Relaxed structures from a DFT study of Ir(CH2CHCH2)(CO) adsorbed on Si-terminated IrSi(011) (axes b < a < c)

They can include metastable forms and reference structures, such as a clean host or a free molecule. Learned potentials proposed many of the starting structures, and made any amorphous part.

A slab (C4H5Ir49OSi48), relaxed in rev-vdW-DF2 with the first 48 atoms held:
107
Lattice="13.176 0 0 -5.5698 11.9409 0 0 0 25" pbc="T T F"
Si 6.923 2.416 6
Si -0.296 2.818 6
Si 2.237 5.401 6
Si 8.194 5.803 6
Si -2.449 8.386 6
Si 3.507 8.788 6
Si 6.04 11.371 6
Si -1.179 11.774 6
Ir 0.398 0.6 6.788
Ir 4.62 2.107 6.788
Ir 8.888 3.585 6.788
Ir -0.066 5.092 6.788
Ir 4.201 6.571 6.788
Ir 8.423 8.078 6.788
Ir -0.485 9.556 6.788
Ir 3.737 11.063 6.788
Ir 6.696 0.194 7.05
Ir 10.963 1.672 7.05
Ir 2.009 3.179 7.05
Ir 6.277 4.657 7.05
Ir -2.677 6.164 7.05
Ir 1.59 7.643 7.05
Ir 5.812 9.15 7.05
Ir -3.096 10.628 7.05
Si 2.703 0.961 7.837
Si 8.66 1.364 7.837
Si 11.193 3.947 7.837
Si 3.973 4.349 7.837
Si 6.506 6.932 7.837
Si -0.713 7.334 7.837
Si 1.82 9.917 7.837
Si 7.777 10.319 7.837
Si 12.434 0.724 8.916
Si 5.215 1.126 8.916
Si 7.747 3.709 8.916
Si 0.528 4.111 8.916
Si 3.061 6.694 8.916
Si 9.018 7.096 8.916
Si -1.625 9.68 8.916
Si 4.331 10.082 8.916
Ir 10.131 0.415 9.704
Ir 1.222 1.894 9.704
Ir 5.444 3.401 9.704
Ir 9.712 4.879 9.704
Ir 0.758 6.386 9.704
Ir 5.025 7.864 9.704
Ir -3.929 9.371 9.704
Ir 0.339 10.849 9.704
Ir 7.516 1.499 9.901
Ir -1.374 2.975 9.888
Ir 2.849 4.507 9.935
Ir 7.119 5.963 9.905
Ir -1.85 7.469 9.91
Ir 6.636 10.458 9.917
Ir -2.261 11.925 9.909
Ir 2.437 8.964 9.966
Si 3.512 2.266 10.722
Si 9.497 2.653 10.692
Si -1.189 5.252 10.737
Si 4.85 5.635 10.723
Si 7.316 8.243 10.74
Si -4.551 11.6 10.723
Si 0.127 8.611 10.758
Si 2.629 11.239 10.77
Si 3.863 8.043 11.809
Si 0.081 2.101 11.866
Si 6.096 2.443 11.871
Si 8.581 5.089 11.87
Si 1.37 5.445 11.857
Si -3.239 8.443 11.882
Si -0.803 11.064 11.878
Si 5.153 11.411 11.931
Ir 10.945 1.83 12.469
Ir 2.12 3.209 12.55
Ir 6.851 0.236 12.552
Ir 6.251 4.801 12.556
Ir -2.546 6.221 12.582
Ir 5.92 9.188 12.554
Ir -3.117 10.774 12.576
Ir 8.327 2.836 12.727
Ir 3.574 5.772 12.691
Ir 1.563 7.743 12.688
Ir 7.434 11.794 12.745
Ir 4.169 1.306 12.773
Ir -0.527 4.285 12.787
Ir 7.996 7.265 12.775
Ir -1.015 8.825 12.812
Ir 3.269 10.209 12.948
Si 1.808 1.016 13.405
Si 4.377 3.591 13.409
Si 10.31 3.977 13.402
Si 8.162 9.56 13.388
Si 0.919 10.017 13.448
Si -0.32 6.556 13.457
Si 9.052 0.695 13.568
Si 5.804 6.876 13.613
Ir 3.947 7.951 14.376
C 3.488 10.627 15.233
C 9.475 0.137 15.321
H 10.563 0.245 15.452
H 2.456 10.496 15.581
C 4.368 9.551 15.734
H 5.433 9.811 15.676
C 3.38 6.861 15.77
H 8.957 0.684 16.126
O 3.01 6.184 16.637
H 4.106 9.243 16.757

A slab (C4H5Ir49OSi48), relaxed in rev-vdW-DF2 with the first 48 atoms held:
107
Lattice="13.176 0 0 -5.5698 11.9409 0 0 0 25" pbc="T T F"
Si 6.923 2.416 6
Si -0.296 2.818 6
Si 2.237 5.401 6
Si 8.194 5.803 6
Si -2.449 8.386 6
Si 3.507 8.788 6
Si 6.04 11.371 6
Si -1.179 11.774 6
Ir 0.398 0.6 6.788
Ir 4.62 2.107 6.788
Ir 8.888 3.585 6.788
Ir -0.066 5.092 6.788
Ir 4.201 6.571 6.788
Ir 8.423 8.078 6.788
Ir -0.485 9.556 6.788
Ir 3.737 11.063 6.788
Ir 6.696 0.194 7.05
Ir 10.963 1.672 7.05
Ir 2.009 3.179 7.05
Ir 6.277 4.657 7.05
Ir -2.677 6.164 7.05
Ir 1.59 7.643 7.05
Ir 5.812 9.15 7.05
Ir -3.096 10.628 7.05
Si 2.703 0.961 7.837
Si 8.66 1.364 7.837
Si 11.193 3.947 7.837
Si 3.973 4.349 7.837
Si 6.506 6.932 7.837
Si -0.713 7.334 7.837
Si 1.82 9.917 7.837
Si 7.777 10.319 7.837
Si 12.434 0.724 8.916
Si 5.215 1.126 8.916
Si 7.747 3.709 8.916
Si 0.528 4.111 8.916
Si 3.061 6.694 8.916
Si 9.018 7.096 8.916
Si -1.625 9.68 8.916
Si 4.331 10.082 8.916
Ir 10.131 0.415 9.704
Ir 1.222 1.894 9.704
Ir 5.444 3.401 9.704
Ir 9.712 4.879 9.704
Ir 0.758 6.386 9.704
Ir 5.025 7.864 9.704
Ir -3.929 9.371 9.704
Ir 0.339 10.849 9.704
Ir 7.544 1.522 9.934
Ir -1.377 2.976 9.912
Ir 2.832 4.484 9.904
Ir 7.107 5.947 9.91
Ir -1.841 7.482 9.933
Ir 2.433 8.944 9.911
Ir 6.636 10.457 9.898
Ir -2.263 11.929 9.917
Si 3.507 2.271 10.739
Si -1.171 5.253 10.741
Si 4.811 5.646 10.726
Si 7.301 8.244 10.72
Si 0.148 8.622 10.733
Si 2.636 11.223 10.729
Si -4.56 11.602 10.746
Si 9.526 2.646 10.763
Si 8.565 5.088 11.793
Si 0.089 2.126 11.881
Si 6.108 2.471 11.868
Si 1.437 5.463 11.891
Si 3.944 8.06 11.938
Si -3.26 8.476 11.867
Si -0.794 11.086 11.879
Si 5.244 11.429 11.885
Ir -2.603 6.232 12.53
Ir 6.836 0.256 12.565
Ir 10.949 1.823 12.607
Ir 2.145 3.256 12.576
Ir 6.302 4.798 12.598
Ir 1.597 7.788 12.575
Ir 5.955 9.216 12.562
Ir -3.094 10.793 12.598
Ir 4.185 1.334 12.799
Ir 8.315 2.861 12.806
Ir -0.53 4.309 12.804
Ir 3.696 5.837 12.764
Ir 7.969 7.34 12.801
Ir -1.014 8.83 12.772
Ir 3.304 10.267 12.782
Ir 7.478 11.827 12.804
Si 9.076 0.61 13.425
Si 1.843 1.048 13.418
Si 4.4 3.614 13.429
Si -0.32 6.592 13.394
Si 8.186 9.589 13.439
Si 0.966 9.985 13.399
Si 10.413 3.932 13.597
Si 5.696 6.962 13.681
Ir 8.568 5.247 14.421
C 9.708 6.248 15.481
H 6.476 3.846 15.613
C 5.796 6.663 15.584
H 4.891 6.091 15.851
C 7.246 4.506 16.014
C 7.031 5.91 16.031
H 5.749 7.631 16.105
O -2.787 6.861 16.193
H 7.639 6.472 16.745
H 7.873 4.068 16.794

A slab (C4H5Ir49OSi48), relaxed in rev-vdW-DF2 with the first 48 atoms held:
107
Lattice="13.176 0 0 -5.5698 11.9409 0 0 0 25" pbc="T T F"
Si 6.923 2.416 6
Si -0.296 2.818 6
Si 2.237 5.401 6
Si 8.194 5.803 6
Si -2.449 8.386 6
Si 3.507 8.788 6
Si 6.04 11.371 6
Si -1.179 11.774 6
Ir 0.398 0.6 6.788
Ir 4.62 2.107 6.788
Ir 8.888 3.585 6.788
Ir -0.066 5.092 6.788
Ir 4.201 6.571 6.788
Ir 8.423 8.078 6.788
Ir -0.485 9.556 6.788
Ir 3.737 11.063 6.788
Ir 6.696 0.194 7.05
Ir 10.963 1.672 7.05
Ir 2.009 3.179 7.05
Ir 6.277 4.657 7.05
Ir -2.677 6.164 7.05
Ir 1.59 7.643 7.05
Ir 5.812 9.15 7.05
Ir -3.096 10.628 7.05
Si 2.703 0.961 7.837
Si 8.66 1.364 7.837
Si 11.193 3.947 7.837
Si 3.973 4.349 7.837
Si 6.506 6.932 7.837
Si -0.713 7.334 7.837
Si 1.82 9.917 7.837
Si 7.777 10.319 7.837
Si 12.434 0.724 8.916
Si 5.215 1.126 8.916
Si 7.747 3.709 8.916
Si 0.528 4.111 8.916
Si 3.061 6.694 8.916
Si 9.018 7.096 8.916
Si -1.625 9.68 8.916
Si 4.331 10.082 8.916
Ir 10.131 0.415 9.704
Ir 1.222 1.894 9.704
Ir 5.444 3.401 9.704
Ir 9.712 4.879 9.704
Ir 0.758 6.386 9.704
Ir 5.025 7.864 9.704
Ir -3.929 9.371 9.704
Ir 0.339 10.849 9.704
Ir 7.52 1.503 9.901
Ir -1.379 2.972 9.914
Ir 2.859 4.508 9.938
Ir 7.112 5.961 9.912
Ir -1.852 7.471 9.903
Ir 2.423 8.932 9.901
Ir 6.647 10.465 9.936
Ir -2.253 11.93 9.912
Si 3.52 2.267 10.735
Si 9.5 2.646 10.742
Si -1.18 5.253 10.732
Si 7.318 8.238 10.747
Si 0.113 8.639 10.735
Si 2.608 11.231 10.717
Si -4.535 11.606 10.733
Si 4.843 5.633 10.768
Si 3.889 8.062 11.794
Si 0.093 2.127 11.879
Si 6.127 2.473 11.889
Si 8.574 5.106 11.877
Si 1.428 5.446 11.866
Si -3.24 8.454 11.892
Si -0.739 11.051 11.941
Si 5.236 11.452 11.862
Ir 1.601 7.785 12.528
Ir 5.894 9.216 12.545
Ir 6.841 0.257 12.575
Ir 10.966 1.831 12.591
Ir 2.151 3.24 12.574
Ir 6.265 4.814 12.61
Ir -2.545 6.241 12.563
Ir -3.085 10.777 12.582
Ir 4.191 1.314 12.79
Ir 8.363 2.868 12.8
Ir -0.504 4.314 12.795
Ir 3.629 5.853 12.808
Ir 7.97 7.289 12.801
Ir -0.981 8.84 12.801
Ir 3.282 10.307 12.777
Ir 7.48 11.814 12.77
Si 9.071 0.626 13.425
Si 1.849 1.03 13.407
Si 4.39 3.602 13.427
Si 10.332 4.03 13.414
Si -0.305 6.6 13.382
Si 8.177 9.573 13.396
Si 5.752 6.912 13.646
Si 1.023 9.958 13.71
Ir 3.985 8.251 14.433
H 1.379 7.393 15.279
C 4.84 9.591 15.375
C 1.337 9.559 15.601
C 1.997 8.205 15.665
H 1.962 10.352 16.04
O 5.371 10.391 16.027
H 0.376 9.528 16.147
C 3.106 7.775 16.423
H 3.204 6.705 16.621
H 3.552 8.429 17.175

A slab (C4H5Ir49OSi48), relaxed in rev-vdW-DF2 with the first 48 atoms held:
107
Lattice="13.176 0 0 -5.5698 11.9409 0 0 0 25" pbc="T T F"
Si 6.923 2.416 6
Si -0.296 2.818 6
Si 2.237 5.401 6
Si 8.194 5.803 6
Si -2.449 8.386 6
Si 3.507 8.788 6
Si 6.04 11.371 6
Si -1.179 11.774 6
Ir 0.398 0.6 6.788
Ir 4.62 2.107 6.788
Ir 8.888 3.585 6.788
Ir -0.066 5.092 6.788
Ir 4.201 6.571 6.788
Ir 8.423 8.078 6.788
Ir -0.485 9.556 6.788
Ir 3.737 11.063 6.788
Ir 6.696 0.194 7.05
Ir 10.963 1.672 7.05
Ir 2.009 3.179 7.05
Ir 6.277 4.657 7.05
Ir -2.677 6.164 7.05
Ir 1.59 7.643 7.05
Ir 5.812 9.15 7.05
Ir -3.096 10.628 7.05
Si 2.703 0.961 7.837
Si 8.66 1.364 7.837
Si 11.193 3.947 7.837
Si 3.973 4.349 7.837
Si 6.506 6.932 7.837
Si -0.713 7.334 7.837
Si 1.82 9.917 7.837
Si 7.777 10.319 7.837
Si 12.434 0.724 8.916
Si 5.215 1.126 8.916
Si 7.747 3.709 8.916
Si 0.528 4.111 8.916
Si 3.061 6.694 8.916
Si 9.018 7.096 8.916
Si -1.625 9.68 8.916
Si 4.331 10.082 8.916
Ir 10.131 0.415 9.704
Ir 1.222 1.894 9.704
Ir 5.444 3.401 9.704
Ir 9.712 4.879 9.704
Ir 0.758 6.386 9.704
Ir 5.025 7.864 9.704
Ir -3.929 9.371 9.704
Ir 0.339 10.849 9.704
Ir 3.327 0.003 9.882
Ir 7.52 1.503 9.906
Ir 11.789 2.968 9.914
Ir 2.845 4.492 9.933
Ir 7.114 5.961 9.916
Ir -1.851 7.462 9.915
Ir 2.425 8.945 9.913
Ir 6.639 10.462 9.925
Si -4.519 11.608 10.645
Si 3.519 2.272 10.748
Si 9.489 2.658 10.75
Si 0.126 8.617 10.724
Si 2.609 11.228 10.731
Si -1.163 5.232 10.786
Si 4.835 5.633 10.755
Si 7.336 8.227 10.763
Si 0.074 2.151 11.807
Si 5.158 11.42 11.834
Si 6.154 2.521 11.882
Si 8.585 5.156 11.902
Si 1.431 5.442 11.893
Si 3.894 8.085 11.88
Si -3.283 8.45 11.936
Si -0.776 11.069 11.857
Ir -3.117 10.793 12.442
Ir 5.943 9.211 12.526
Ir 6.834 0.284 12.581
Ir 10.957 1.794 12.65
Ir 2.127 3.217 12.579
Ir 6.29 4.846 12.628
Ir -2.506 6.237 12.602
Ir 1.585 7.791 12.564
Ir 7.37 11.788 12.574
Ir 4.22 1.319 12.786
Ir 8.38 2.887 12.822
Ir 3.674 5.853 12.793
Ir -1.018 8.83 12.777
Ir 3.28 10.276 12.791
Ir 8.005 7.361 12.854
Ir -0.502 4.288 12.952
Si 9.055 0.621 13.435
Si 4.387 3.607 13.409
Si 10.337 4.042 13.445
Si 5.651 7.04 13.445
Si 0.95 9.997 13.41
Si 2.022 0.868 13.536
Si -0.271 6.606 13.454
Si 8.164 9.734 13.629
Ir 0.123 1.815 14.406
H 11.389 0.001 15.393
C 8.066 10.289 15.504
C 0.573 3.082 15.709
C 12.249 0.504 15.845
H 7.189 9.735 15.883
C -5.274 11.733 15.901
H -4.209 9.878 15.987
O 0.909 3.815 16.542
H 1.065 0.18 16.572
H 11.999 1.176 16.669

A slab (C4H5Ir49OSi48), relaxed in rev-vdW-DF2 with the first 48 atoms held:
107
Lattice="13.176 0 0 -5.5698 11.9409 0 0 0 25" pbc="T T F"
Si 6.923 2.416 6
Si -0.296 2.818 6
Si 2.237 5.401 6
Si 8.194 5.803 6
Si -2.449 8.386 6
Si 3.507 8.788 6
Si 6.04 11.371 6
Si -1.179 11.774 6
Ir 0.398 0.6 6.788
Ir 4.62 2.107 6.788
Ir 8.888 3.585 6.788
Ir -0.066 5.092 6.788
Ir 4.201 6.571 6.788
Ir 8.423 8.078 6.788
Ir -0.485 9.556 6.788
Ir 3.737 11.063 6.788
Ir 6.696 0.194 7.05
Ir 10.963 1.672 7.05
Ir 2.009 3.179 7.05
Ir 6.277 4.657 7.05
Ir -2.677 6.164 7.05
Ir 1.59 7.643 7.05
Ir 5.812 9.15 7.05
Ir -3.096 10.628 7.05
Si 2.703 0.961 7.837
Si 8.66 1.364 7.837
Si 11.193 3.947 7.837
Si 3.973 4.349 7.837
Si 6.506 6.932 7.837
Si -0.713 7.334 7.837
Si 1.82 9.917 7.837
Si 7.777 10.319 7.837
Si 12.434 0.724 8.916
Si 5.215 1.126 8.916
Si 7.747 3.709 8.916
Si 0.528 4.111 8.916
Si 3.061 6.694 8.916
Si 9.018 7.096 8.916
Si -1.625 9.68 8.916
Si 4.331 10.082 8.916
Ir 10.131 0.415 9.704
Ir 1.222 1.894 9.704
Ir 5.444 3.401 9.704
Ir 9.712 4.879 9.704
Ir 0.758 6.386 9.704
Ir 5.025 7.864 9.704
Ir -3.929 9.371 9.704
Ir 0.339 10.849 9.704
Ir 7.519 1.498 9.908
Ir -1.379 2.976 9.916
Ir 2.854 4.514 9.934
Ir 7.113 5.965 9.915
Ir -1.849 7.474 9.903
Ir 6.642 10.464 9.899
Ir -2.256 11.935 9.912
Ir 2.417 8.926 9.959
Si 3.515 2.274 10.737
Si 9.501 2.643 10.746
Si -1.173 5.254 10.729
Si 7.312 8.248 10.733
Si 0.144 8.621 10.746
Si -4.557 11.611 10.734
Si 4.838 5.642 10.768
Si 2.61 11.233 10.762
Si 3.876 8.099 11.804
Si 0.102 2.151 11.881
Si 6.13 2.487 11.885
Si 8.569 5.096 11.873
Si 1.432 5.523 11.885
Si -3.265 8.465 11.874
Si -0.739 11.084 11.912
Si 5.229 11.472 11.872
Ir -2.568 6.237 12.545
Ir 5.939 9.265 12.497
Ir 6.842 0.288 12.614
Ir 10.978 1.853 12.6
Ir 2.154 3.277 12.574
Ir 6.264 4.824 12.605
Ir -3.091 10.796 12.56
Ir -1.032 8.852 12.728
Ir 4.189 1.332 12.797
Ir 8.363 2.867 12.803
Ir -0.499 4.348 12.807
Ir 3.624 5.86 12.795
Ir 7.983 7.293 12.782
Ir 1.598 7.844 12.821
Ir 3.291 10.324 12.848
Ir 7.48 11.842 12.79
Si 1.851 1.057 13.393
Si 4.398 3.615 13.425
Si 10.329 4.038 13.417
Si -0.361 6.638 13.363
Si 8.168 9.59 13.394
Si 9.094 0.638 13.456
Si 5.812 6.927 13.647
Si 0.926 10.065 13.688
Ir 4.002 8.123 14.362
C 1.282 7.848 15.086
H 0.416 7.199 15.373
C 0.943 9.314 15.445
H 2.568 6.178 15.565
C 2.55 7.276 15.647
C 4.63 9.303 15.65
H -0.021 9.405 15.967
H 1.734 9.753 16.073
O 5.048 10.029 16.453
H 2.707 7.566 16.698
